Relaxed structures: Fm-3m NbN(100) on Pmn21 Cu2ZnSiS4(110)

6 cells of NbN(100) on 1 of Cu2ZnSiS4(110), with [011] along [001]; the film is strained by +3.7% and −2.1% in the plane and +0.0% along its normal. The learned potential PET-MAD placed the film on the substrate, for up to three pairs of terminations. DFT then relaxed up to 6 Å on each side of the interface, with the rest of the substrate held and the rest of the film rigid, and the same atoms of each slab alone.

The interface (16 Cu, 36 N, 36 Nb, 32 S, 8 Si and 8 Zn atoms), relaxed in r2SCAN+rVV10:
136
Lattice="6.0986 0 0 0 9.6847 0 0 0 44.8" pbc="T T F"
S 3.768 2.814 6.613
S 0.771 5.22 7.122
Zn 5.893 3.181 7.293
Cu 2.88 4.635 7.542
S 3.729 9.221 7.701
S 0.944 1.41 8.112
Si 3.114 1.481 8.16
Cu 5.805 9.257 8.372
S 4.022 5.851 9.01
Si 0.067 5.767 9.058
Cu 3.129 7.932 9.444
S 0.847 7.716 9.46
Cu 6.082 2.218 10.044
S 3.796 2.167 10.117
S 0.742 4.353 10.531
Zn 3.09 4.367 10.549
Zn 0.041 8.439 11.534
S 3.818 8.405 11.547
Cu 3.031 0.831 11.831
S 0.771 0.943 11.871
Cu 6.08 5.018 12.579
S 3.82 5.072 12.685
Si 3.094 7.062 13.038
S 0.954 7.02 13.085
S 4.003 1.596 13.75
Si 0.045 1.554 13.797
S 0.771 3.543 14.15
Cu 3.031 3.598 14.256
S 3.82 7.673 14.964
Cu 6.08 7.785 15.004
S 0.752 0.226 15.312
Zn 3.087 0.194 15.348
Zn 0.037 4.214 16.287
S 3.802 4.182 16.324
Cu 3.031 6.308 16.631
S 0.771 6.42 16.672
Cu 6.08 0.81 17.38
S 3.82 0.864 17.485
Si 3.094 2.854 17.838
S 0.954 2.812 17.886
Si 0.045 7.031 18.598
S 4.003 7.073 18.55
S 0.771 9.02 18.951
Cu 3.031 9.075 19.057
S 3.823 3.446 19.758
Cu 6.077 3.583 19.792
Zn 3.08 5.639 20.099
S 0.753 5.7 20.117
Zn 0.041 0.032 21.094
S 3.795 9.661 21.152
Cu 3.014 2.11 21.457
S 0.759 2.255 21.476
Cu 0.027 6.191 22.243
S 3.856 6.317 22.212
Si 3.095 8.27 22.628
S 0.954 8.23 22.654
S 3.995 2.942 23.324
Si 0.035 2.956 23.394
Cu 2.788 4.791 23.413
S 0.68 4.881 24.002
Cu 5.926 9.31 24.228
S 3.804 8.826 24.565
S 0.788 1.529 24.79
Zn 3.177 1.403 24.862
N 5.149 3.634 26.938
N 2.136 6.645 26.915
N 5.219 6.757 26.976
N 2.152 3.594 27.05
Nb 0.601 5.084 27.212
Nb 0.541 2.039 27.315
Nb 3.688 5.232 27.254
Nb 0.707 8.23 27.317
Nb 3.599 8.276 27.291
N 2.095 0.288 27.369
N 5.19 0.263 27.362
Nb 3.735 2.093 27.359
Nb 5.207 3.49 29.236
Nb 2.213 6.779 29.202
Nb 2.136 3.412 29.299
N 0.622 5.148 29.304
Nb 5.053 6.742 29.263
Nb 5.315 0.343 29.42
N 3.625 5.051 29.359
N 0.566 8.268 29.385
N 3.688 8.467 29.442
Nb 2.069 0.223 29.484
N 3.664 1.817 29.509
N 0.647 1.921 29.513
N 2.102 6.716 31.44
N 5.172 3.708 31.456
N 5.162 6.838 31.504
N 2.127 3.578 31.551
Nb 0.731 8.397 31.624
Nb 3.481 8.387 31.638
N 5.156 0.219 31.651
N 2.132 0.481 31.666
Nb 0.484 2.062 31.717
Nb 3.781 2.053 31.683
Nb 0.578 5.24 31.699
Nb 3.647 5.256 31.707
Nb 2.14 0.093 33.782
Nb 5.189 0.093 33.782
N 0.616 1.707 33.782
N 3.665 1.707 33.782
Nb 2.14 3.321 33.782
Nb 5.189 3.321 33.782
N 0.616 4.935 33.782
N 3.665 4.935 33.782
Nb 2.14 6.549 33.782
Nb 5.189 6.549 33.782
N 0.616 8.163 33.782
N 3.665 8.163 33.782
N 2.142 0.098 35.943
N 5.191 0.098 35.943
N 2.142 3.326 35.943
N 5.191 3.326 35.943
N 2.142 6.554 35.943
N 5.191 6.554 35.943
Nb 0.617 1.712 36.12
Nb 3.666 1.712 36.12
Nb 0.617 4.94 36.12
Nb 3.666 4.94 36.12
Nb 0.617 8.168 36.12
Nb 3.666 8.168 36.12
Nb 2.147 0.096 38.043
Nb 5.197 0.096 38.043
Nb 2.147 3.324 38.043
Nb 5.197 3.324 38.043
Nb 2.147 6.552 38.043
Nb 5.197 6.552 38.043
N 0.624 1.711 38.309
N 3.673 1.711 38.309
N 0.624 4.939 38.309
N 3.673 4.939 38.309
N 0.624 8.168 38.309
N 3.673 8.168 38.309

The strained slab of Fm-3m NbN(100) alone (36 N and 36 Nb atoms), relaxed in r2SCAN+rVV10:
72
Lattice="6.0986 0 0 0 9.6847 0 0 0 25.6" pbc="T T F"
N 2.138 3.638 7.107
N 5.217 3.624 7.118
N 2.134 0.441 7.184
N 5.229 0.449 7.177
N 2.177 6.839 7.223
N 5.182 6.841 7.223
Nb 0.635 2.067 7.46
Nb 3.674 2.078 7.467
Nb 0.625 5.249 7.489
Nb 3.672 5.17 7.465
Nb 0.63 8.481 7.495
Nb 3.686 8.539 7.497
Nb 5.084 0.261 9.424
Nb 2.278 3.57 9.423
Nb 5.096 3.605 9.436
Nb 2.269 0.277 9.453
N 0.628 1.96 9.492
N 3.675 5.33 9.545
Nb 2.003 6.792 9.465
Nb 5.356 6.774 9.482
N 3.701 1.919 9.57
N 0.645 5.043 9.57
N 3.68 8.246 9.578
N 0.628 8.523 9.606
N 5.199 0.449 11.623
N 2.163 3.597 11.645
N 5.207 3.744 11.644
N 2.165 0.468 11.655
N 5.212 6.85 11.694
N 2.149 6.977 11.658
Nb 0.57 2.088 11.801
Nb 3.765 2.106 11.815
Nb 0.718 5.293 11.781
Nb 3.586 5.318 11.814
Nb 3.691 8.537 11.799
Nb 0.624 8.594 11.832
Nb 2.167 0.102 13.893
Nb 5.216 0.102 13.893
N 0.642 1.716 13.893
N 3.692 1.716 13.893
Nb 2.167 3.33 13.893
Nb 5.216 3.33 13.893
N 0.642 4.944 13.893
N 3.692 4.944 13.893
Nb 2.167 6.559 13.893
Nb 5.216 6.559 13.893
N 0.642 8.173 13.893
N 3.692 8.173 13.893
N 2.168 0.107 16.054
N 5.218 0.107 16.054
N 2.168 3.335 16.054
N 5.218 3.335 16.054
N 2.168 6.564 16.054
N 5.218 6.564 16.054
Nb 0.643 1.721 16.231
Nb 3.692 1.721 16.231
Nb 0.643 4.949 16.231
Nb 3.692 4.949 16.231
Nb 0.643 8.177 16.231
Nb 3.692 8.177 16.231
Nb 2.174 0.105 18.154
Nb 5.223 0.105 18.154
Nb 2.174 3.333 18.154
Nb 5.223 3.333 18.154
Nb 2.174 6.562 18.154
Nb 5.223 6.562 18.154
N 0.651 1.72 18.42
N 3.7 1.72 18.42
N 0.651 4.949 18.42
N 3.7 4.949 18.42
N 0.651 8.177 18.42
N 3.7 8.177 18.42
